Relaxed structures from a DFT study of WF5 adsorbed on Si-terminated tetragonal WSi2(112)

They can include metastable forms and reference structures, such as a clean host or a free molecule. Learned potentials proposed many of the starting structures, and made any amorphous part.

A slab (F5Si60W25), relaxed in rev-vdW-DF2 with the first 48 atoms held:
90
Lattice="12.8777 0 0 -3.2607 9.6582 0 0 0 25" pbc="T T F"
Si 3.079 3.092 6
Si 9.518 3.092 6
Si -0.154 6.311 6
Si 6.285 6.311 6
Si 3.051 9.531 6
Si 9.49 9.531 6
Si 5.51 2.3 6.67
Si 11.949 2.3 6.67
Si 2.276 5.519 6.67
Si 8.715 5.519 6.67
Si -0.957 8.739 6.67
Si 5.482 8.739 6.67
W 1.479 1.485 7.322
W 7.918 1.485 7.322
W 4.685 4.705 7.322
W 11.124 4.705 7.322
W 1.451 7.924 7.322
W 7.89 7.924 7.322
Si 3.887 0.671 7.973
Si 10.326 0.671 7.973
Si 0.654 3.89 7.973
Si 7.093 3.89 7.973
Si 3.86 7.109 7.973
Si 10.299 7.109 7.973
Si 3.085 3.098 8.643
Si 9.524 3.098 8.643
Si -0.148 6.317 8.643
Si 6.29 6.317 8.643
Si 3.057 9.537 8.643
Si 9.496 9.537 8.643
W 5.493 2.283 9.294
W 11.932 2.283 9.294
W 2.26 5.503 9.294
W 8.699 5.503 9.294
W -0.973 8.722 9.294
W 5.465 8.722 9.294
Si 1.462 1.468 9.946
Si 7.901 1.468 9.946
Si 4.668 4.688 9.946
Si 11.107 4.688 9.946
Si 1.435 7.907 9.946
Si 7.874 7.907 9.946
Si 3.893 0.676 10.616
Si 10.332 0.676 10.616
Si 0.66 3.896 10.616
Si 7.099 3.896 10.616
Si 3.866 7.115 10.616
Si 10.304 7.115 10.616
W 3.078 3.063 11.321
W 9.517 3.079 11.262
W -0.156 6.324 11.271
W 6.282 6.307 11.273
W 3.045 9.531 11.262
W 9.485 9.522 11.264
Si 5.477 2.288 11.891
Si 11.941 2.297 11.863
Si 2.282 5.519 11.871
Si 8.714 5.513 11.868
Si -0.982 8.741 11.883
Si 5.462 8.741 11.873
Si 7.961 1.453 12.637
Si 1.474 7.938 12.711
Si 7.878 7.882 12.749
Si 1.47 1.452 12.759
Si 4.675 4.664 12.807
Si 11.097 4.658 12.766
W 10.36 0.697 13.181
W 0.677 3.927 13.156
W 7.138 3.902 13.159
W 10.324 7.128 13.169
W 3.898 7.167 13.159
W 3.887 0.677 13.33
Si -0.133 6.231 13.841
Si 9.522 3.035 13.886
Si 6.285 6.238 13.894
Si 9.508 9.463 13.875
Si 3.02 3.226 14.019
Si 6.008 1.988 14.34
Si -0.689 2.178 14.35
Si 8.889 5.435 14.345
Si 5.677 8.641 14.344
Si 2.964 9.258 14.35
Si 2.389 5.574 14.362
Si -0.708 8.45 14.509
W 3.415 1.443 15.691
F 2.705 8.882 15.926
F 5.351 2.298 15.967
F 1.62 1.223 16.125
F -0.799 8.304 16.129
F 4.017 0.793 17.366

A slab (F5Si60W25), relaxed in rev-vdW-DF2 with the first 48 atoms held:
90
Lattice="12.8777 0 0 -3.2607 9.6582 0 0 0 25" pbc="T T F"
Si 3.079 3.092 6
Si 9.518 3.092 6
Si -0.154 6.311 6
Si 6.285 6.311 6
Si 3.051 9.531 6
Si 9.49 9.531 6
Si 5.51 2.3 6.67
Si 11.949 2.3 6.67
Si 2.276 5.519 6.67
Si 8.715 5.519 6.67
Si -0.957 8.739 6.67
Si 5.482 8.739 6.67
W 1.479 1.485 7.322
W 7.918 1.485 7.322
W 4.685 4.705 7.322
W 11.124 4.705 7.322
W 1.451 7.924 7.322
W 7.89 7.924 7.322
Si 3.887 0.671 7.973
Si 10.326 0.671 7.973
Si 0.654 3.89 7.973
Si 7.093 3.89 7.973
Si 3.86 7.109 7.973
Si 10.299 7.109 7.973
Si 3.085 3.098 8.643
Si 9.524 3.098 8.643
Si -0.148 6.317 8.643
Si 6.29 6.317 8.643
Si 3.057 9.537 8.643
Si 9.496 9.537 8.643
W 5.493 2.283 9.294
W 11.932 2.283 9.294
W 2.26 5.503 9.294
W 8.699 5.503 9.294
W -0.973 8.722 9.294
W 5.465 8.722 9.294
Si 1.462 1.468 9.946
Si 7.901 1.468 9.946
Si 4.668 4.688 9.946
Si 11.107 4.688 9.946
Si 1.435 7.907 9.946
Si 7.874 7.907 9.946
Si 3.893 0.676 10.616
Si 10.332 0.676 10.616
Si 0.66 3.896 10.616
Si 7.099 3.896 10.616
Si 3.866 7.115 10.616
Si 10.304 7.115 10.616
W 3.07 3.098 11.267
W 9.51 3.095 11.268
W -0.156 6.316 11.269
W 6.282 6.298 11.271
W 3.063 9.536 11.327
W 9.489 9.522 11.265
Si 5.507 2.294 11.873
Si 11.95 2.306 11.862
Si 2.272 5.531 11.873
Si 8.717 5.505 11.872
Si -0.958 8.731 11.875
Si 5.468 8.727 11.886
Si 7.93 1.492 12.729
Si 4.636 4.704 12.747
Si 7.878 7.898 12.718
Si 1.431 1.46 12.753
Si 11.09 4.684 12.77
Si 1.398 7.895 12.783
W 3.887 0.718 13.164
W 10.373 0.702 13.151
W 0.679 3.916 13.163
W 7.117 3.916 13.184
W 3.88 7.117 13.235
W 10.326 7.141 13.183
Si 3.009 3.097 13.867
Si 9.486 3.078 13.889
Si -0.182 6.296 13.875
Si 6.257 6.288 13.879
Si 2.943 9.537 13.917
Si 9.443 9.521 13.887
Si 11.931 2.413 14.347
Si 5.358 2.547 14.357
Si 8.681 5.651 14.37
Si 5.718 8.722 14.415
Si -1.032 8.929 14.381
Si 2.25 5.592 14.505
W 3.733 8.552 16.025
F 2.051 5.38 16.099
F 5.922 8.582 16.165
F 1.902 8.395 16.445
F 4.151 6.835 16.662
F 7.221 0.572 16.818

A slab (F5Si60W25), relaxed in rev-vdW-DF2 with the first 48 atoms held:
90
Lattice="12.8777 0 0 -3.2607 9.6582 0 0 0 25" pbc="T T F"
Si 3.079 3.092 6
Si 9.518 3.092 6
Si -0.154 6.311 6
Si 6.285 6.311 6
Si 3.051 9.531 6
Si 9.49 9.531 6
Si 5.51 2.3 6.67
Si 11.949 2.3 6.67
Si 2.276 5.519 6.67
Si 8.715 5.519 6.67
Si -0.957 8.739 6.67
Si 5.482 8.739 6.67
W 1.479 1.485 7.322
W 7.918 1.485 7.322
W 4.685 4.705 7.322
W 11.124 4.705 7.322
W 1.451 7.924 7.322
W 7.89 7.924 7.322
Si 3.887 0.671 7.973
Si 10.326 0.671 7.973
Si 0.654 3.89 7.973
Si 7.093 3.89 7.973
Si 3.86 7.109 7.973
Si 10.299 7.109 7.973
Si 3.085 3.098 8.643
Si 9.524 3.098 8.643
Si -0.148 6.317 8.643
Si 6.29 6.317 8.643
Si 3.057 9.537 8.643
Si 9.496 9.537 8.643
W 5.493 2.283 9.294
W 11.932 2.283 9.294
W 2.26 5.503 9.294
W 8.699 5.503 9.294
W -0.973 8.722 9.294
W 5.465 8.722 9.294
Si 1.462 1.468 9.946
Si 7.901 1.468 9.946
Si 4.668 4.688 9.946
Si 11.107 4.688 9.946
Si 1.435 7.907 9.946
Si 7.874 7.907 9.946
Si 3.893 0.676 10.616
Si 10.332 0.676 10.616
Si 0.66 3.896 10.616
Si 7.099 3.896 10.616
Si 3.866 7.115 10.616
Si 10.304 7.115 10.616
W 3.037 9.52 11.241
W 3.088 3.078 11.308
W 9.52 3.089 11.26
W -0.161 6.324 11.273
W 6.283 6.308 11.27
W 9.487 9.532 11.27
Si 5.517 2.258 11.932
Si 11.932 2.302 11.869
Si 2.275 5.519 11.87
Si 8.71 5.524 11.863
Si -0.967 8.741 11.883
Si 5.448 8.758 11.857
Si 1.442 1.464 12.741
Si 4.701 4.701 12.719
Si 11.098 4.674 12.746
Si 7.876 7.888 12.742
Si 1.456 7.951 12.747
Si 7.838 1.394 12.86
W 10.351 0.704 13.182
W 0.665 3.944 13.159
W 7.139 3.918 13.16
W 3.902 7.138 13.163
W 10.323 7.147 13.174
W 3.893 0.69 13.285
Si 9.507 3.035 13.868
Si 3.028 3.171 13.875
Si 6.297 6.238 13.893
Si -0.191 6.317 13.866
Si 9.489 9.502 13.875
Si 3.039 9.415 14.209
Si 8.914 5.427 14.339
Si 5.719 8.606 14.322
Si 12.112 2.263 14.37
Si 2.182 5.739 14.357
Si 5.741 2.299 14.476
Si -0.89 8.712 14.514
W 3.762 1.596 15.836
F 3.16 9.119 15.828
F -1.078 8.597 16.13
F 1.954 1.994 16.238
F 4.388 0.333 17.043
F 4.233 3.06 16.978

A slab (F5Si60W25), relaxed in rev-vdW-DF2 with the first 48 atoms held:
90
Lattice="12.8777 0 0 -3.2607 9.6582 0 0 0 25" pbc="T T F"
Si 3.079 3.092 6
Si 9.518 3.092 6
Si -0.154 6.311 6
Si 6.285 6.311 6
Si 3.051 9.531 6
Si 9.49 9.531 6
Si 5.51 2.3 6.67
Si 11.949 2.3 6.67
Si 2.276 5.519 6.67
Si 8.715 5.519 6.67
Si -0.957 8.739 6.67
Si 5.482 8.739 6.67
W 1.479 1.485 7.322
W 7.918 1.485 7.322
W 4.685 4.705 7.322
W 11.124 4.705 7.322
W 1.451 7.924 7.322
W 7.89 7.924 7.322
Si 3.887 0.671 7.973
Si 10.326 0.671 7.973
Si 0.654 3.89 7.973
Si 7.093 3.89 7.973
Si 3.86 7.109 7.973
Si 10.299 7.109 7.973
Si 3.085 3.098 8.643
Si 9.524 3.098 8.643
Si -0.148 6.317 8.643
Si 6.29 6.317 8.643
Si 3.057 9.537 8.643
Si 9.496 9.537 8.643
W 5.493 2.283 9.294
W 11.932 2.283 9.294
W 2.26 5.503 9.294
W 8.699 5.503 9.294
W -0.973 8.722 9.294
W 5.465 8.722 9.294
Si 1.462 1.468 9.946
Si 7.901 1.468 9.946
Si 4.668 4.688 9.946
Si 11.107 4.688 9.946
Si 1.435 7.907 9.946
Si 7.874 7.907 9.946
Si 3.893 0.676 10.616
Si 10.332 0.676 10.616
Si 0.66 3.896 10.616
Si 7.099 3.896 10.616
Si 3.866 7.115 10.616
Si 10.304 7.115 10.616
W 3.078 3.105 11.271
W 9.515 3.088 11.273
W -0.159 6.302 11.264
W 6.278 6.312 11.262
W 3.05 9.502 11.321
W 9.49 9.518 11.262
Si 5.515 2.299 11.871
Si 11.947 2.293 11.868
Si 2.251 5.522 11.883
Si 8.695 5.521 11.873
Si -0.965 8.735 11.863
Si 5.449 8.727 11.891
Si 7.934 7.891 12.638
Si 4.706 4.719 12.71
Si 11.111 4.662 12.749
Si 1.452 1.439 12.766
Si 7.908 1.445 12.807
Si 1.443 7.891 12.758
W 3.91 0.708 13.156
W 10.371 0.682 13.159
W 0.68 3.909 13.169
W 7.13 3.948 13.16
W 10.332 7.136 13.182
W 3.86 7.117 13.329
Si 3.101 3.01 13.841
Si 9.518 3.019 13.894
Si -0.137 6.242 13.875
Si 9.494 9.474 13.886
Si 6.253 0.006 14.018
Si 12.122 2.217 14.344
Si 8.909 5.422 14.344
Si 6.197 6.039 14.35
Si 5.98 8.426 14.339
Si -0.716 8.616 14.349
Si 5.623 2.354 14.363
Si 2.528 5.23 14.509
W 3.386 7.883 15.691
F 5.934 5.666 15.926
F 5.324 8.732 15.968
F 2.439 5.083 16.128
F 1.59 7.661 16.124
F 3.98 7.238 17.372

A slab (F5Si60W25), relaxed in rev-vdW-DF2 with the first 48 atoms held:
90
Lattice="12.8777 0 0 -3.2607 9.6582 0 0 0 25" pbc="T T F"
Si 3.079 3.092 6
Si 9.518 3.092 6
Si -0.154 6.311 6
Si 6.285 6.311 6
Si 3.051 9.531 6
Si 9.49 9.531 6
Si 5.51 2.3 6.67
Si 11.949 2.3 6.67
Si 2.276 5.519 6.67
Si 8.715 5.519 6.67
Si -0.957 8.739 6.67
Si 5.482 8.739 6.67
W 1.479 1.485 7.322
W 7.918 1.485 7.322
W 4.685 4.705 7.322
W 11.124 4.705 7.322
W 1.451 7.924 7.322
W 7.89 7.924 7.322
Si 3.887 0.671 7.973
Si 10.326 0.671 7.973
Si 0.654 3.89 7.973
Si 7.093 3.89 7.973
Si 3.86 7.109 7.973
Si 10.299 7.109 7.973
Si 3.085 3.098 8.643
Si 9.524 3.098 8.643
Si -0.148 6.317 8.643
Si 6.29 6.317 8.643
Si 3.057 9.537 8.643
Si 9.496 9.537 8.643
W 5.493 2.283 9.294
W 11.932 2.283 9.294
W 2.26 5.503 9.294
W 8.699 5.503 9.294
W -0.973 8.722 9.294
W 5.465 8.722 9.294
Si 1.462 1.468 9.946
Si 7.901 1.468 9.946
Si 4.668 4.688 9.946
Si 11.107 4.688 9.946
Si 1.435 7.907 9.946
Si 7.874 7.907 9.946
Si 3.893 0.676 10.616
Si 10.332 0.676 10.616
Si 0.66 3.896 10.616
Si 7.099 3.896 10.616
Si 3.866 7.115 10.616
Si 10.304 7.115 10.616
W 3.076 3.088 11.254
W 9.519 3.085 11.269
W -0.154 6.312 11.273
W 6.28 6.308 11.274
W 3.049 9.528 11.267
W 9.491 9.527 11.28
Si 5.501 2.295 11.867
Si 11.94 2.298 11.876
Si 2.266 5.522 11.875
Si 8.709 5.515 11.878
Si -0.959 8.739 11.893
Si 5.475 8.736 11.873
Si 4.683 4.674 12.741
Si 1.469 1.446 12.753
Si 7.912 1.464 12.755
Si 11.105 4.663 12.765
Si 1.434 7.894 12.771
Si 7.875 7.885 12.758
W 3.916 0.716 13.212
W 10.352 0.698 13.18
W 0.692 3.917 13.178
W 7.116 3.908 13.187
W 3.886 7.139 13.182
W 10.327 7.136 13.18
Si 3.103 3.044 13.843
Si 9.519 3.034 13.896
Si -0.15 6.234 13.883
Si 6.284 6.246 13.898
Si 3.068 9.495 13.862
Si 9.495 9.454 13.908
Si -0.665 2.159 14.366
Si 5.7 2.184 14.44
Si 2.549 5.373 14.371
Si 8.909 5.427 14.361
Si -0.663 8.544 14.419
Si 5.698 8.634 14.367
F 5.275 1.949 16.071
F 2.582 2.134 16.193
W 3.401 0.434 16.271
F 1.577 8.887 16.331
F -1.445 9.461 17.052
F 3.972 0.759 18.053
